Relaxed surfaces of Hf3TaGa2 (Fmm2)

Miller indices refer to the conventional cell with roughly a = 5.2 Å, b = 9.3 Å, c = 9.4 Å. A slab's termination, or an adsorbate's site, needn't be the most stable one. Unless it was free, the lattice is the bulk crystal's, which may come from another functional.

A (131) slab (8 Ga, 12 Hf and 4 Ta atoms), relaxed in r2SCAN with the first 12 atoms held:
24
Lattice="5.3546 0 0 1.5647 8.2368 0 0 0 23.9226" pbc="T T F"
Ga 2.962 3.476 6.183
Hf 5.243 0.174 6.601
Hf 4.064 6.182 6.842
Hf 5.561 3.299 7.032
Ta 2.427 1.116 7.38
Ga 1.427 5.678 7.398
Ga 5.47 7.507 8.799
Hf 2.828 3.765 9.054
Hf 5.342 1.654 9.357
Hf 2.816 7.028 9.53
Ta 5.316 4.91 9.829
Ga 2.642 1.153 10.074
Ga 1.374 3.024 11.329
Hf 5.618 7.548 11.669
Hf 2.812 5.395 11.954
Hf 4.057 2.558 12.06
Ta 1.245 0.407 12.346
Ga 5.483 4.918 12.547
Hf 1.471 3.03 14.135
Ga 4.144 6.801 14.072
Hf 3.917 0.954 14.462
Ta 4.031 4.092 14.624
Hf 1.492 6.201 14.629
Ga 1.163 0.456 15.219

A (131) slab (8 Ga, 12 Hf and 4 Ta atoms), relaxed in r2SCAN with the first 12 atoms held:
24
Lattice="5.3546 0 0 1.5647 8.2368 0 0 0 23.9226" pbc="T T F"
Ga 1.212 0.443 6.177
Ta 4.024 4.087 6.764
Hf 1.529 6.21 6.792
Hf 3.972 0.944 6.969
Hf 1.482 3.016 7.271
Ga 4.169 6.805 7.381
Ga 5.47 4.918 8.799
Ta 1.225 0.438 9.044
Hf 4.079 2.556 9.343
Hf 2.816 5.419 9.516
Hf 5.656 7.53 9.819
Ga 1.379 3.036 10.074
Ga 2.643 1.159 11.301
Ta 5.345 4.89 11.671
Hf 2.822 7.062 11.923
Hf 5.344 1.654 12.033
Hf 2.798 3.802 12.371
Ga 5.49 7.499 12.593
Ta 2.434 1.102 14.016
Ga 1.44 5.697 14.059
Hf 5.59 3.305 14.378
Hf 4.082 6.197 14.584
Hf 5.244 0.194 14.801
Ga 2.992 3.447 15.23

A (131) slab with N added as an adsorbate (16 Ga, 24 Hf, 1 N and 8 Ta atoms), relaxed in r2SCAN with the first 24 atoms held:
49
Lattice="-3.7899 8.2368 0 -10.7093 0 0 0 0 23.9226" pbc="T T F"
Ga -7.747 3.476 6.183
Ga -2.392 3.476 6.183
Hf -5.466 0.174 6.601
Hf -0.111 0.174 6.601
Hf -12 6.182 6.842
Hf -6.645 6.182 6.842
Hf -10.503 3.299 7.032
Hf -5.149 3.299 7.032
Ta -8.282 1.116 7.38
Ta -2.927 1.116 7.38
Ga -9.283 5.678 7.398
Ga -3.928 5.678 7.398
Ga -10.594 7.507 8.799
Ga -5.239 7.507 8.799
Hf -7.882 3.765 9.054
Hf -2.527 3.765 9.054
Hf -10.721 1.654 9.357
Hf -5.367 1.654 9.357
Hf -13.248 7.028 9.53
Hf -7.893 7.028 9.53
Ta -10.748 4.91 9.829
Ta -5.393 4.91 9.829
Ga -8.067 1.153 10.074
Ga -2.712 1.153 10.074
Ga -9.338 3.014 11.349
Ga -3.989 3.023 11.32
Hf -5.079 7.536 11.636
Hf -10.448 7.53 11.659
Hf -7.861 5.396 11.898
Hf -2.512 5.377 11.945
Hf -6.669 2.573 12.082
Hf -1.299 2.556 12.056
Ta -9.473 0.396 12.346
Ta -4.128 0.429 12.336
Ga -5.183 4.917 12.535
Ga -10.551 4.908 12.575
Ga -6.555 6.82 14.006
Hf -3.863 2.975 14.118
Ga -11.907 6.78 14.085
Hf -9.342 2.962 14.199
Hf -6.742 0.932 14.432
Hf -1.4 0.945 14.458
Ta -12.098 4.08 14.614
Hf -3.863 6.138 14.64
Ta -6.672 4.183 14.657
Hf -9.2 6.144 14.713
Ga -9.542 0.364 15.205
Ga -4.156 0.414 15.215
N -8.417 4.405 15.434

A (131) slab with N added as an adsorbate (16 Ga, 24 Hf, 1 N and 8 Ta atoms), relaxed in r2SCAN with the first 24 atoms held:
49
Lattice="-3.7899 8.2368 0 -10.7093 0 0 0 0 23.9226" pbc="T T F"
Ga -9.497 0.443 6.177
Ga -4.143 0.443 6.177
Ta -12.04 4.087 6.764
Ta -6.686 4.087 6.764
Hf -9.18 6.21 6.792
Hf -3.826 6.21 6.792
Hf -6.737 0.944 6.969
Hf -1.382 0.944 6.969
Hf -9.227 3.016 7.271
Hf -3.872 3.016 7.271
Ga -11.895 6.805 7.381
Ga -6.541 6.805 7.381
Ga -10.594 4.918 8.799
Ga -5.239 4.918 8.799
Ta -9.485 0.438 9.044
Ta -4.13 0.438 9.044
Hf -6.63 2.556 9.343
Hf -1.276 2.556 9.343
Hf -7.893 5.419 9.516
Hf -2.539 5.419 9.516
Hf -10.408 7.53 9.819
Hf -5.054 7.53 9.819
Ga -9.33 3.036 10.074
Ga -3.976 3.036 10.074
Ga -8.059 1.175 11.317
Ga -2.7 1.168 11.286
Ta -10.723 4.905 11.646
Ta -5.37 4.909 11.645
Hf -13.265 7.063 11.857
Hf -7.906 7.082 11.913
Hf -5.36 1.651 12.03
Hf -10.696 1.646 12.073
Hf -7.917 3.835 12.355
Hf -2.55 3.794 12.362
Ga -10.606 7.504 12.623
Ga -5.232 7.508 12.594
Ta -2.941 1.136 13.984
Ga -3.956 5.693 14.006
Ta -8.191 1.169 14.08
Ga -9.298 5.718 14.062
Hf -10.468 3.323 14.379
Hf -5.148 3.299 14.356
Hf -6.648 6.239 14.589
Hf -12.053 6.202 14.661
Hf -5.387 0.2 14.797
Hf -0.147 0.132 14.876
Ga -7.722 3.602 15.225
Ga -2.349 3.403 15.264
N -12.684 8.017 15.332
